Relaxed structures from a DFT study of one Ca atom on free-standing monolayer h-BN with a four-atom hole (one B and its three neighbours)

They can include metastable forms and reference structures, such as a clean host or a free molecule. Learned potentials proposed many of the starting structures, and made any amorphous part.

A slab (B35CaN33), relaxed in r2SCAN+rVV10:
69
Lattice="14.9964 0 0 -7.4982 12.9873 0 0 0 14" pbc="T T F"
B -0.002 4.362 6.45
N -0.001 5.793 6.435
B -1.253 6.497 6.441
B 1.251 6.497 6.438
N -1.251 7.936 6.428
N 1.251 7.936 6.426
B -2.499 8.655 6.439
B -0.001 8.658 6.421
B 2.497 8.654 6.438
N -2.483 10.091 6.43
N 0 10.103 6.424
N 2.483 10.093 6.434
B -3.722 10.806 6.445
B -1.247 10.824 6.435
B 1.245 10.824 6.437
N 4.92 1.425 6.54
N 7.496 1.444 6.528
N 10.072 1.425 6.538
B -0.981 2.157 6.513
B 0.985 2.159 6.497
B 6.209 2.15 6.543
B 8.78 2.151 6.542
N 3.693 3.55 6.54
N -1.214 3.601 6.476
N 1.211 3.601 6.464
N 11.299 3.551 6.542
B -2.466 4.305 6.495
B 2.464 4.305 6.488
B 4.966 4.304 6.543
B 10.026 4.306 6.545
N -2.498 5.761 6.473
N 2.495 5.761 6.468
N 4.997 5.771 6.529
N 9.996 5.772 6.533
B -3.748 6.495 6.492
B 3.745 6.493 6.488
B 6.253 6.529 6.542
B 8.741 6.531 6.544
N -3.758 7.945 6.471
N 3.756 7.944 6.467
N 6.27 8.011 6.538
N 8.724 8.011 6.541
B -5.003 8.701 6.492
B 5.001 8.695 6.489
N -4.987 10.137 6.471
N 4.986 10.135 6.469
B 3.721 10.807 6.45
B 6.129 11.036 6.498
B -6.12 11.062 6.51
N -3.775 12.236 6.461
N 3.772 12.239 6.47
N -1.262 12.269 6.464
N 1.259 12.269 6.468
B -5.138 12.76 6.498
B 5.123 12.777 6.5
B -2.539 12.97 6.486
B -0.003 12.985 6.487
B 2.532 12.972 6.489
N 2.24 1.295 6.555
N 12.751 1.292 6.553
B 3.607 2.083 6.554
B 11.381 2.087 6.551
N 6.231 3.598 6.558
N 8.761 3.599 6.558
B 7.496 4.329 6.558
N 7.497 5.789 6.558
B 7.498 8.814 6.551
N 7.493 10.398 6.553
Ca 0.014 0.007 7.579
